Computed properties of Ag2SiSe3 (P21/c)

The starting structure is a guess, made by putting other elements into another crystal's structure, and relaxing or resizing it with learned potentials.

HSE06: hybrid DFT (VASP), gave the structure
r2SCAN: meta-GGA DFT (VASP), relaxed for itself
MACE-MPA-0: machine-learned potential, relaxed for itself
r2SCAN-L: meta-GGA DFT (VASP), at the HSE06 geometry

Computing times, on virtual CPUs of a shared Intel Xeon server
Method | k-points | One run
HSE06 (VASP) | 2×2×1 | 5.9 min on 12 CPUs
r2SCAN (VASP) | 4×3×2 | 5.3 min on 16 CPUs
r2SCAN-L (VASP) | 4×3×2 | 7.4 min on 8 CPUs
HSEsol (VASP) | 2×2×1 | 3.9 min on 16 CPUs
MACE-MPA-0 | n/a | under 1 s on 1 CPU
One run is the wall time to compute the 24-atom cell from scratch, at fixed geometry with those k-points, plus any analysis of its bands, orbitals and charges, which differs between methods. Semilocal runs correct the energies, forces and stresses of HSE06 (VASP) for a coarse k-mesh, and a single run's time leaves them out.

r2SCAN-L is an orbital-free form of r2SCAN, which takes the density's Laplacian in place of the kinetic energy density. r2SCAN-L typically makes a semiconductor's gap 0.8 eV too narrow. The HSE06 k-mesh is coarse, which can put its gap about 0.1 eV off.

data_Ag2SiSe3
_symmetry_space_group_name_H-M 'P21/c'
_symmetry_Int_Tables_number 14
_cell_length_a 6.942
_cell_length_b 7.001
_cell_length_c 13.943
_cell_angle_alpha 90
_cell_angle_beta 118.17
_cell_angle_gamma 90
loop_
_atom_site_label
_atom_site_fract_x
_atom_site_fract_y
_atom_site_fract_z
Si1 0.3417 0.3453 0.497
Se1 0.0493 0.2455 0.3438
Se2 0.3431 0.826 0.0207
Se3 0.3824 0.2997 0.1487
Ag1 0.0093 0.8721 0.3687
Ag2 0.2704 0.032 0.2559

Si has 4 Se at 2.24 to 2.32 Å.

Property | Method and value
Band gap (eV) | HSE06 gives 1.75, r2SCAN gives 1.12, r2SCAN-L gives 1.01
Formation energy (eV/atom) | HSE06 gives −0.379, r2SCAN gives −0.333, MACE-MPA-0 gives −0.285
Volume per atom (Å³) | HSE06 gives 24.89, r2SCAN gives 24.36, MACE-MPA-0 gives 25.13
Bulk modulus (GPa) | MACE-MPA-0 gives 30
Harmonic-mean electron mass (m_e) | r2SCAN gives 0.170
Harmonic-mean hole mass (m_e) | r2SCAN gives 1.05

In HSE06 the gap is indirect; the conduction edge is mainly Ag s and Se s. Local-orbital LDA in the program SIESTA disagrees on the band gap, giving 0.56 eV.

At 0 K, MACE-MPA-0 finds no imaginary vibration in a supercell of 48 atoms.